Relaxed surfaces of AgHgF4 (I4/mcm)

Miller indices refer to the conventional cell with roughly a = 5.7 Å, c = 11.2 Å. A slab's termination, or an adsorbate's site, needn't be the most stable one. Unless it was free, the lattice is the bulk crystal's, which may come from another functional.

A (100) slab with CO added as an adsorbate (6 Ag, 1 C, 24 F, 6 Hg and 1 O atoms, net moment 4 μB), relaxed in r2SCAN with the first 20 atoms held:
38
Lattice="5.5399 0 0 0 10.9764 0 0 0 22.1121" pbc="T T F"
F 1.405 1.444 6.056
F 4.135 4.044 6.056
F 4.135 6.933 6.056
F 1.405 9.532 6.056
Hg 0 2.744 7.048
Hg 0 8.232 7.048
Ag 2.515 0 7.069
Ag 3.025 5.488 7.069
F 3.766 1.414 8.008
F 1.774 4.074 8.008
F 1.774 6.903 8.008
F 3.766 9.562 8.008
F 1.068 1.474 8.794
F 4.472 4.014 8.794
F 4.472 6.962 8.794
F 1.068 9.503 8.794
Ag 0 0 9.806
Hg 2.77 2.744 9.806
Ag 0 5.488 9.806
Hg 2.77 8.232 9.806
F 4.385 1.391 10.802
F 1.251 4.152 10.853
F 1.035 6.95 10.886
F 4.458 9.537 10.943
F 1.678 1.39 11.518
F 3.999 4.017 11.542
F 3.646 6.943 11.453
F 1.685 9.684 11.64
Ag 2.669 0.107 12.6
Hg 5.242 8.293 12.561
Hg 5.329 3.01 12.709
Ag 2.274 5.595 12.651
F 3.627 1.46 13.532
F 3.632 9.749 13.593
F 0.681 7.115 13.877
F 1.003 2.259 14.059
C 2.307 4.786 14.528
O 2.322 4.549 15.627

A (100) slab (6 Ag, 24 F and 6 Hg atoms, net moment 4 μB), relaxed in r2SCAN with the first 20 atoms held:
36
Lattice="5.5399 0 0 0 10.9764 0 0 0 22.1121" pbc="T T F"
F 1.405 1.444 6.056
F 4.135 4.044 6.056
F 4.135 6.933 6.056
F 1.405 9.532 6.056
Hg 0 2.744 7.048
Hg 0 8.232 7.048
Ag 2.515 0 7.069
Ag 3.025 5.488 7.069
F 3.766 1.414 8.008
F 1.774 4.074 8.008
F 1.774 6.903 8.008
F 3.766 9.562 8.008
F 1.068 1.474 8.794
F 4.472 4.014 8.794
F 4.472 6.962 8.794
F 1.068 9.503 8.794
Ag 0 0 9.806
Hg 2.77 2.744 9.806
Ag 0 5.488 9.806
Hg 2.77 8.232 9.806
F 4.476 1.476 10.819
F 1.068 4.012 10.817
F 1.065 6.964 10.818
F 4.476 9.5 10.817
F 1.772 1.412 11.601
F 3.766 4.075 11.598
F 3.771 6.903 11.6
F 1.781 9.555 11.605
Ag 3.021 0.001 12.544
Ag 2.523 5.489 12.548
Hg 0.002 2.746 12.566
Hg 0.004 8.231 12.568
F 4.128 1.452 13.55
F 1.418 4.037 13.554
F 1.415 6.935 13.561
F 4.145 9.54 13.554

A (100) slab (6 Ag, 24 F and 6 Hg atoms, net moment 6 μB), relaxed in RPBE:
36
Lattice="5.7892 0 0 0 11.3126 0 0 0 22.3809" pbc="T T F"
F 1.494 1.474 7.286
F 4.295 4.183 7.286
F 4.295 7.13 7.286
F 1.494 9.839 7.286
Ag 0.248 0 8.225
Ag 5.542 5.656 8.225
Hg 2.895 2.828 8.325
Hg 2.895 8.484 8.325
F 4.759 1.464 9.16
F 1.03 4.192 9.16
F 1.03 7.12 9.16
F 4.759 9.849 9.16
F 1.751 1.525 10.223
F 4.039 4.131 10.223
F 4.039 7.182 10.223
F 1.751 9.787 10.223
Ag 2.895 0 11.19
Hg 0 2.828 11.19
Ag 2.895 5.656 11.19
Hg 0 8.484 11.19
F 4.039 1.525 12.158
F 1.751 4.131 12.158
F 1.751 7.182 12.158
F 4.039 9.787 12.158
F 1.03 1.464 13.221
F 4.759 4.192 13.221
F 4.759 7.12 13.221
F 1.03 9.849 13.221
Hg 2.895 2.828 14.056
Hg 2.895 8.484 14.056
Ag 5.542 0 14.156
Ag 0.248 5.656 14.156
F 4.295 1.474 15.095
F 1.494 4.183 15.095
F 1.494 7.13 15.095
F 4.295 9.839 15.095

A (100) slab with H added as an adsorbate (6 Ag, 24 F, 1 H and 6 Hg atoms, net moment 5 μB), relaxed in RPBE with the first 20 atoms held:
37
Lattice="5.7892 0 0 0 11.3126 0 0 0 22.3809" pbc="T T F"
F 1.494 1.474 6.036
F 4.295 4.183 6.036
F 4.295 7.13 6.036
F 1.494 9.839 6.036
Ag 0.248 0 6.975
Ag 5.542 5.656 6.975
Hg 2.895 2.828 7.075
Hg 2.895 8.484 7.075
F 4.759 1.464 7.91
F 1.03 4.192 7.91
F 1.03 7.12 7.91
F 4.759 9.849 7.91
F 1.751 1.525 8.973
F 4.039 4.131 8.973
F 4.039 7.182 8.973
F 1.751 9.787 8.973
Ag 2.895 0 9.94
Hg 0 2.828 9.94
Ag 2.895 5.656 9.94
Hg 0 8.484 9.94
F 1.586 4.249 10.895
F 1.642 7.09 10.888
F 4.051 9.782 10.913
F 4.013 1.541 10.975
F 1.048 9.687 11.838
F 0.984 1.648 11.891
F 4.491 7.107 12.427
F 4.44 4.106 12.608
Hg 2.608 2.901 12.798
Hg 2.709 8.474 12.794
Ag 5.505 0.01 12.961
Ag 5.781 5.67 13.378
F 3.677 10.312 13.961
F 1.316 7.181 14.064
F 1.27 4.19 14.155
H 2.942 0.111 14.285
F 2.439 0.973 14.476

A (100) slab with H added as an adsorbate (6 Ag, 24 F, 1 H and 6 Hg atoms, net moment 5 μB), relaxed in RPBE with the first 20 atoms held:
37
Lattice="5.7892 0 0 0 11.3126 0 0 0 22.3809" pbc="T T F"
F 1.494 1.474 6.036
F 4.295 4.183 6.036
F 4.295 7.13 6.036
F 1.494 9.839 6.036
Ag 0.248 0 6.975
Ag 5.542 5.656 6.975
Hg 2.895 2.828 7.075
Hg 2.895 8.484 7.075
F 4.759 1.464 7.91
F 1.03 4.192 7.91
F 1.03 7.12 7.91
F 4.759 9.849 7.91
F 1.751 1.525 8.973
F 4.039 4.131 8.973
F 4.039 7.182 8.973
F 1.751 9.787 8.973
Ag 2.895 0 9.94
Hg 0 2.828 9.94
Ag 2.895 5.656 9.94
Hg 0 8.484 9.94
F 1.715 7.109 10.918
F 4.06 9.832 10.917
F 4.281 1.52 10.959
F 1.617 4.083 10.96
F 4.707 7.191 11.794
F 1.139 9.787 11.99
H 1.692 4.125 12.383
Hg 3.014 8.467 12.722
F 4.734 4.141 12.878
F 1.959 1.042 13.072
Hg 3.653 2.355 13.403
F 1.812 4.17 13.37
Ag 0.072 6.055 13.48
Ag 0.274 11.019 13.498
F 4.507 9.682 13.978
F 1.641 7.471 14.13
F 5.129 1.188 14.687

A (100) slab with H added as an adsorbate (6 Ag, 24 F, 1 H and 6 Hg atoms, net moment 4.5 μB), relaxed in RPBE with the first 20 atoms held:
37
Lattice="5.7892 0 0 0 11.3126 0 0 0 22.3809" pbc="T T F"
F 1.494 1.474 6.036
F 4.295 4.183 6.036
F 4.295 7.13 6.036
F 1.494 9.839 6.036
Ag 0.248 0 6.975
Ag 5.542 5.656 6.975
Hg 2.895 2.828 7.075
Hg 2.895 8.484 7.075
F 4.759 1.464 7.91
F 1.03 4.192 7.91
F 1.03 7.12 7.91
F 4.759 9.849 7.91
F 1.751 1.525 8.973
F 4.039 4.131 8.973
F 4.039 7.182 8.973
F 1.751 9.787 8.973
Ag 2.895 0 9.94
Hg 0 2.828 9.94
Ag 2.895 5.656 9.94
Hg 0 8.484 9.94
F 4.116 1.52 10.889
F 4.107 9.809 10.928
F 1.706 4.115 10.961
F 1.878 7.416 11.02
F 1.309 1.184 11.891
F 4.896 7.106 11.86
F 4.636 4.198 11.968
H 1.243 0.1 12.466
Hg 2.82 2.853 12.792
Hg 2.9 8.312 12.834
Ag 0.139 5.575 12.947
F 1.143 10.465 12.979
F 1.179 4.029 13.891
F 1.373 6.943 13.898
Ag 5.055 11.255 14.318
F 3.794 1.762 14.39
F 3.978 9.229 14.375

A (100) slab with H added as an adsorbate (6 Ag, 24 F, 1 H and 6 Hg atoms, net moment 5 μB), relaxed in r2SCAN with the first 20 atoms held:
37
Lattice="5.5399 0 0 0 10.9764 0 0 0 22.1121" pbc="T T F"
F 1.405 1.444 6.056
F 4.135 4.044 6.056
F 4.135 6.933 6.056
F 1.405 9.532 6.056
Hg 0 2.744 7.048
Hg 0 8.232 7.048
Ag 2.515 0 7.069
Ag 3.025 5.488 7.069
F 3.766 1.414 8.008
F 1.774 4.074 8.008
F 1.774 6.903 8.008
F 3.766 9.562 8.008
F 1.068 1.474 8.794
F 4.472 4.014 8.794
F 4.472 6.962 8.794
F 1.068 9.503 8.794
Ag 0 0 9.806
Hg 2.77 2.744 9.806
Ag 0 5.488 9.806
Hg 2.77 8.232 9.806
F 4.395 1.391 10.81
F 4.354 9.613 10.818
F 1.085 4.03 10.853
F 1.033 6.939 10.947
F 3.751 6.991 11.442
F 3.822 3.989 11.476
F 1.71 1.412 11.745
F 1.682 9.5 11.808
Hg 5.474 2.758 12.475
Hg 5.421 8.216 12.464
Ag 2.5 5.532 12.611
Ag 2.983 10.961 12.657
F 4.15 1.43 13.603
F 4.126 9.507 13.639
F 0.785 4.502 13.699
H 0.008 5.518 13.852
F 4.957 6.358 13.923

A (100) slab with C added as an adsorbate (6 Ag, 1 C, 24 F and 6 Hg atoms, net moment 4 μB), relaxed in RPBE with the first 20 atoms held:
37
Lattice="5.7892 0 0 0 11.3126 0 0 0 22.3809" pbc="T T F"
F 1.494 1.474 6.036
F 4.295 4.183 6.036
F 4.295 7.13 6.036
F 1.494 9.839 6.036
Ag 0.248 0 6.975
Ag 5.542 5.656 6.975
Hg 2.895 2.828 7.075
Hg 2.895 8.484 7.075
F 4.759 1.464 7.91
F 1.03 4.192 7.91
F 1.03 7.12 7.91
F 4.759 9.849 7.91
F 1.751 1.525 8.973
F 4.039 4.131 8.973
F 4.039 7.182 8.973
F 1.751 9.787 8.973
Ag 2.895 0 9.94
Hg 0 2.828 9.94
Ag 2.895 5.656 9.94
Hg 0 8.484 9.94
F 1.403 7.041 10.981
F 4.231 9.709 10.986
F 4.287 1.473 11.055
F 1.721 4.049 11.109
F 4.751 4.25 11.911
Hg 3.312 2.796 12.813
Ag 0.656 5.253 13.013
F 2.206 10.929 12.985
Hg 3.208 9.141 13.338
F 1.339 2.478 13.694
F 3.685 7.216 13.763
Ag 0.349 0.564 14.014
F 5.28 10.004 14.335
F 4.39 1.76 14.52
C 1.233 6.011 14.827
F 0.955 7.193 15.303
F 1.883 5.354 15.754

A (100) slab with C added as an adsorbate (6 Ag, 1 C, 24 F and 6 Hg atoms, net moment 4 μB), relaxed in RPBE with the first 20 atoms held:
37
Lattice="5.7892 0 0 0 11.3126 0 0 0 22.3809" pbc="T T F"
F 1.494 1.474 6.036
F 4.295 4.183 6.036
F 4.295 7.13 6.036
F 1.494 9.839 6.036
Ag 0.248 0 6.975
Ag 5.542 5.656 6.975
Hg 2.895 2.828 7.075
Hg 2.895 8.484 7.075
F 4.759 1.464 7.91
F 1.03 4.192 7.91
F 1.03 7.12 7.91
F 4.759 9.849 7.91
F 1.751 1.525 8.973
F 4.039 4.131 8.973
F 4.039 7.182 8.973
F 1.751 9.787 8.973
Ag 2.895 0 9.94
Hg 0 2.828 9.94
Ag 2.895 5.656 9.94
Hg 0 8.484 9.94
F 1.588 4.134 10.84
F 1.692 7.055 10.925
F 4 9.82 10.9
F 4.198 1.491 10.951
F 0.744 9.456 11.933
F 1.028 1.505 12.479
Ag 5.019 10.956 12.836
Hg 2.726 1.693 13.544
Hg 1.821 8.071 13.695
F 0.459 6.614 13.94
F 3.225 9.508 13.988
F 4.479 1.563 14.55
F 2.079 3.649 14.961
Ag 0.12 4.193 15.409
F 3.565 5.914 16.105
C 4.174 4.773 16.289
F 3.64 4.205 17.342

A (100) slab with C added as an adsorbate (6 Ag, 1 C, 24 F and 6 Hg atoms, net moment 4 μB), relaxed in RPBE with the first 20 atoms held:
37
Lattice="5.7892 0 0 0 11.3126 0 0 0 22.3809" pbc="T T F"
F 1.494 1.474 6.036
F 4.295 4.183 6.036
F 4.295 7.13 6.036
F 1.494 9.839 6.036
Ag 0.248 0 6.975
Ag 5.542 5.656 6.975
Hg 2.895 2.828 7.075
Hg 2.895 8.484 7.075
F 4.759 1.464 7.91
F 1.03 4.192 7.91
F 1.03 7.12 7.91
F 4.759 9.849 7.91
F 1.751 1.525 8.973
F 4.039 4.131 8.973
F 4.039 7.182 8.973
F 1.751 9.787 8.973
Ag 2.895 0 9.94
Hg 0 2.828 9.94
Ag 2.895 5.656 9.94
Hg 0 8.484 9.94
F 1.536 4.175 10.844
F 4.234 1.5 10.85
F 1.791 7.245 10.876
F 4.145 9.886 10.892
F 4.883 7.323 11.917
Hg 3.275 8.161 12.978
F 2.515 1.553 13.901
F 1.464 8.71 13.895
F 4.179 10.128 14.281
Ag 0.212 11.061 14.471
F 3.743 6.381 14.749
Ag 0.04 7.104 14.746
C 1.883 0.83 14.784
F 2.511 0.938 15.92
F 4.277 3.587 16.634
Hg 2.852 4.965 16.614
F 1.288 6.216 16.744

A (100) slab (6 Ag, 24 F and 6 Hg atoms, net moment 6 μB), relaxed in HSE06+D4 with the first 20 atoms held:
36
Lattice="5.5399 0 0 0 10.9764 0 0 0 22.1121" pbc="T T F"
F 1.405 1.444 6.056
F 4.135 4.044 6.056
F 4.135 6.933 6.056
F 1.405 9.532 6.056
Hg 0 2.744 7.048
Hg 0 8.232 7.048
Ag 2.515 0 7.069
Ag 3.025 5.488 7.069
F 3.766 1.414 8.008
F 1.774 4.074 8.008
F 1.774 6.903 8.008
F 3.766 9.562 8.008
F 1.068 1.474 8.794
F 4.472 4.014 8.794
F 4.472 6.962 8.794
F 1.068 9.503 8.794
Ag 0 0 9.806
Hg 2.77 2.744 9.806
Ag 0 5.488 9.806
Hg 2.77 8.232 9.806
F 4.476 1.469 10.8
F 1.064 4.02 10.8
F 1.064 6.957 10.8
F 4.476 9.508 10.8
F 1.78 1.413 11.634
F 3.76 4.076 11.634
F 3.76 6.901 11.634
F 1.78 9.564 11.634
Ag 3.01 0 12.574
Hg 0 2.744 12.562
Ag 2.53 5.488 12.574
Hg 0 8.232 12.562
F 4.144 1.44 13.548
F 1.396 4.048 13.548
F 1.396 6.928 13.548
F 4.144 9.536 13.548

A (100) slab with CO added as an adsorbate (6 Ag, 1 C, 24 F, 6 Hg and 1 O atoms, net moment 4 μB), relaxed in HSE06+D4 with the first 20 atoms held:
38
Lattice="5.5399 0 0 0 10.9764 0 0 0 22.1121" pbc="T T F"
F 1.405 1.444 6.056
F 4.135 4.044 6.056
F 4.135 6.933 6.056
F 1.405 9.532 6.056
Hg 0 2.744 7.048
Hg 0 8.232 7.048
Ag 2.515 0 7.069
Ag 3.025 5.488 7.069
F 3.766 1.414 8.008
F 1.774 4.074 8.008
F 1.774 6.903 8.008
F 3.766 9.562 8.008
F 1.068 1.474 8.794
F 4.472 4.014 8.794
F 4.472 6.962 8.794
F 1.068 9.503 8.794
Ag 0 0 9.806
Hg 2.77 2.744 9.806
Ag 0 5.488 9.806
Hg 2.77 8.232 9.806
F 4.392 1.385 10.787
F 1.239 4.147 10.838
F 1.016 6.959 10.857
F 4.472 9.545 10.945
F 3.627 6.983 11.467
F 1.708 1.374 11.566
F 3.985 4.009 11.556
F 1.694 9.703 11.683
Ag 2.659 0.096 12.642
Hg 5.229 8.292 12.558
Hg 5.297 3.031 12.737
Ag 2.291 5.618 12.694
F 3.599 1.421 13.581
F 3.585 9.749 13.639
F 0.621 7.135 13.911
F 0.967 2.342 14.107
C 2.336 4.806 14.617
O 2.384 4.564 15.707

A (112) slab (16 Ag, 64 F and 16 Hg atoms, net moment 16 μB), relaxed in r2SCAN:
96
Lattice="7.8346 0 0 0 13.4856 0 0 0 26.1753" pbc="T T F"
F 4.564 0.34 7.22
F 7.163 7.083 7.22
F 6.37 3.002 7.251
F 5.357 9.745 7.251
F 4.027 6.367 7.506
F 7.7 13.109 7.506
F 2.33 3.548 7.712
F 1.562 10.29 7.712
Hg 0.203 2.153 8.164
Ag 2.109 5.567 8.174
Ag 5.966 5.669 8.188
Hg 3.689 8.896 8.164
Ag 1.783 12.309 8.174
Ag 5.761 12.412 8.188
Hg 4.233 2.25 8.251
Hg 7.494 8.993 8.251
F 1.996 0.903 8.507
F 1.896 7.646 8.507
F 0.053 4.908 8.826
F 3.839 11.651 8.826
F 4.709 4.284 9.139
F 7.018 11.027 9.139
F 6.064 1.21 9.382
F 5.663 7.953 9.382
F 0.562 2.416 10.472
F 2.166 5.286 10.505
F 3.331 9.159 10.472
F 1.726 12.028 10.505
F 3.561 2.221 10.57
F 0.331 8.964 10.57
F 5.971 5.777 11.092
F 5.756 12.52 11.092
Ag 1.968 1.161 11.445
Hg 0.107 4.546 11.41
Ag 1.924 7.904 11.445
Hg 3.785 11.289 11.41
Ag 5.89 1.111 11.46
Hg 3.989 4.459 11.494
Ag 5.837 7.853 11.46
Hg 7.738 11.201 11.494
F 5.969 3.194 11.765
F 5.758 9.937 11.765
F 0.369 0.099 12.325
F 0.462 6.702 12.329
F 3.524 6.842 12.325
F 3.431 13.445 12.329
F 1.921 3.55 12.584
F 1.972 10.293 12.584
F 5.838 0.987 13.541
F 5.889 7.73 13.541
F 4.286 4.438 13.8
F 7.348 4.578 13.796
F 7.441 11.181 13.8
F 4.379 11.321 13.796
F 2.052 1.343 14.36
F 1.841 8.086 14.36
Hg 0.071 0.079 14.63
Hg 3.821 6.822 14.63
Ag 1.973 3.427 14.665
Ag 5.886 3.377 14.68
Hg 7.703 6.734 14.715
Ag 5.841 10.12 14.68
Ag 1.919 10.17 14.665
Hg 4.024 13.477 14.715
F 1.838 5.504 15.033
F 2.054 12.246 15.033
F 7.478 2.317 15.555
F 5.643 5.995 15.62
F 4.249 9.06 15.555
F 6.084 12.738 15.62
F 4.479 2.122 15.653
F 7.248 8.864 15.653
F 2.147 3.328 16.743
F 1.746 10.071 16.743
F 0.791 0.253 16.986
F 3.101 6.996 16.986
F 7.757 6.372 17.299
F 3.97 13.115 17.299
F 5.913 3.634 17.618
F 5.813 10.377 17.618
Hg 0.316 2.288 17.874
Ag 1.844 5.611 17.937
Hg 3.576 9.031 17.874
Ag 2.049 12.354 17.937
Hg 4.121 2.384 17.961
Ag 5.7 5.714 17.951
Hg 7.606 9.127 17.961
Ag 6.027 12.457 17.951
F 6.247 0.99 18.413
F 5.48 7.733 18.413
F 3.783 4.914 18.619
F 0.11 11.657 18.619
F 2.453 1.535 18.874
F 0.647 4.197 18.905
F 1.44 8.278 18.874
F 3.246 10.94 18.905

A (100) slab (8 Ag, 32 F and 8 Hg atoms, net moment 8 μB), relaxed in r2SCAN:
48
Lattice="5.5399 0 0 0 10.9764 0 0 0 24.8821" pbc="T T F"
F 1.392 1.447 7.297
F 4.148 4.042 7.297
F 4.148 6.935 7.297
F 1.392 9.53 7.297
Ag 2.485 0 8.322
Hg 0 2.744 8.303
Ag 3.055 5.488 8.322
Hg 0 8.232 8.303
F 3.735 1.418 9.262
F 1.804 4.07 9.262
F 1.804 6.906 9.262
F 3.735 9.558 9.262
F 1.013 1.46 10.037
F 4.527 4.029 10.037
F 4.527 6.948 10.037
F 1.013 9.517 10.037
Hg 2.77 2.744 11.023
Hg 2.77 8.232 11.023
Ag 5.458 0 11.069
Ag 0.081 5.488 11.069
F 4.366 1.438 12.12
F 1.174 4.05 12.12
F 1.174 6.926 12.12
F 4.366 9.538 12.12
F 1.596 1.438 12.762
F 3.944 4.05 12.762
F 3.944 6.926 12.762
F 1.596 9.538 12.762
Ag 2.688 0 13.813
Ag 2.851 5.488 13.813
Hg 0 2.744 13.859
Hg 0 8.232 13.859
F 3.783 1.46 14.845
F 1.757 4.029 14.845
F 1.757 6.948 14.845
F 3.783 9.517 14.845
F 0.966 1.418 15.62
F 4.574 4.07 15.62
F 4.574 6.906 15.62
F 0.966 9.558 15.62
Ag 5.255 0 16.56
Hg 2.77 2.744 16.579
Ag 0.285 5.488 16.56
Hg 2.77 8.232 16.579
F 4.162 1.447 17.585
F 1.378 4.042 17.585
F 1.378 6.935 17.585
F 4.162 9.53 17.585

A (111) slab (12 Ag, 48 F and 12 Hg atoms, net moment 8 μB), relaxed in r2SCAN:
72
Lattice="7.8346 0 0 -3.9173 11.6544 0 0 0 25.5527" pbc="T T F"
F 6.66 2.419 6.722
Hg 0.168 3.771 7.341
F -0.752 10.362 7.447
F -3.578 11.355 7.683
F 1.604 5.095 7.83
Ag 6.154 0.581 7.977
Ag 2.207 0.354 8.061
F -2.271 8.009 8.35
F 4.049 1.051 8.35
F 1.301 2.059 8.547
F 2.015 10.219 8.905
F 1.732 7.633 8.963
Hg 3.837 9.009 9.035
Hg -0.164 8.932 9.103
F -0.541 4.461 9.518
F 4.244 4.337 9.567
Ag 1.821 5.797 9.924
F -1.957 10.262 9.901
F 6.137 1.615 10.084
Ag 5.718 5.735 10.077
F 4.147 7.028 10.54
F -0.577 7.127 10.506
F 2.117 1.26 10.938
Hg 4.011 2.536 10.866
F 1.869 3.971 10.926
Hg 0.071 2.58 10.958
F 0.465 9.627 11.326
F 3.489 9.614 11.326
F 5.826 3.732 11.785
Ag -1.896 11.007 11.843
Ag 1.996 10.987 11.821
F 1.849 6.636 11.896
F 7.488 0.632 12.325
F 4.438 0.728 12.298
F -1.993 6.399 12.802
Hg 3.898 7.744 12.77
Hg 0.019 7.763 12.783
F -1.924 9.108 12.751
F 0.347 3.221 13.227
F 3.397 3.124 13.254
Ag 1.922 4.52 13.732
Ag 5.813 4.499 13.709
F 2.068 8.871 13.656
F 2.009 0.12 13.767
F 0.429 5.892 14.227
F 3.453 5.88 14.226
Hg -0.071 1.272 14.594
F 5.717 2.592 14.615
F 2.048 11.536 14.626
Hg 3.823 1.316 14.687
F 4.494 8.379 15.047
F -0.23 8.478 15.012
F 1.697 2.238 15.468
Ag -1.801 9.771 15.475
Ag 2.097 9.71 15.629
F 5.874 5.244 15.652
F -3.376 11.046 16.034
F -0.327 11.169 15.986
Hg 4.081 6.575 16.45
Hg 0.08 6.497 16.518
F 1.902 5.287 16.648
F 2.186 7.874 16.589
F 6.534 1.794 17.006
F 3.786 2.801 17.203
F -1.646 7.498 17.203
Ag 5.628 3.498 17.492
Ag 1.681 3.272 17.576
F 2.313 10.411 17.723
F -0.339 4.152 17.87
F 4.669 5.145 18.105
Hg 7.666 0.081 18.212
F 1.174 1.434 18.831

A (213) slab (10 Ag, 40 F and 10 Hg atoms, net moment 10 μB), relaxed in r2SCAN with the first 24 atoms held:
60
Lattice="6.7428 0 0 2.2758 12.1767 0 0 0 25.2403" pbc="T T F"
Ag 5.605 1.473 10.68
F 2.305 11.949 11.082
Hg 2.234 3.363 11.193
F 7.665 5.363 11.303
F 4.438 7.77 11.525
F 3.054 1.184 11.746
Ag 5.605 5.253 11.705
F 8.156 9.323 11.665
F 6.772 2.737 11.886
F 3.545 5.144 12.108
Hg 2.234 7.144 12.218
F 4.438 10.735 12.329
Ag 5.605 9.034 12.731
F 6.772 7.333 13.133
Hg 2.234 10.924 13.244
F 5.389 0.747 13.354
F 2.162 3.154 13.576
F 5.88 4.708 13.716
Ag 3.329 0.638 13.757
F 3.054 8.745 13.798
F 6.772 10.298 13.937
F 1.269 0.529 14.159
Hg 6.701 2.528 14.27
F 2.162 6.119 14.381
F 2.985 3.222 6.97
F 6.901 4.963 7.308
Ag 1.102 2.994 7.73
F 3.829 6.54 7.656
Hg 4.516 4.4 8.114
F 5.91 2.601 8.214
F 6.815 8.058 8.271
Ag 7.913 6.295 8.603
Hg 4.55 7.987 9.121
F 3.087 10.123 9.13
F 2.318 4.621 9.184
F 1.631 1.65 9.375
F 4.474 0.003 9.598
Ag 7.813 9.925 9.591
F 5.491 5.812 9.69
F 2.298 7.531 9.839
F 5.756 9.739 9.988
Hg 4.515 11.778 10.178
F 4.395 3.162 10.344
Ag 3.322 4.426 14.816
F 4.473 2.719 15.336
Hg 6.732 6.168 15.317
F 5.534 8.152 15.462
F 2.215 10.692 15.614
F 5.764 12.019 15.658
F 7.424 4.136 15.797
Ag 3.466 8.063 15.849
F 4.396 5.822 15.985
F 8.206 7.935 16.34
Hg 6.771 9.903 16.322
F 6.598 1.347 16.651
Ag 3.47 11.833 16.836
F 4.455 9.979 17.062
Hg 4.551 1.164 17.253
F 2.56 0.916 17.937
F 7.5 11.199 17.886
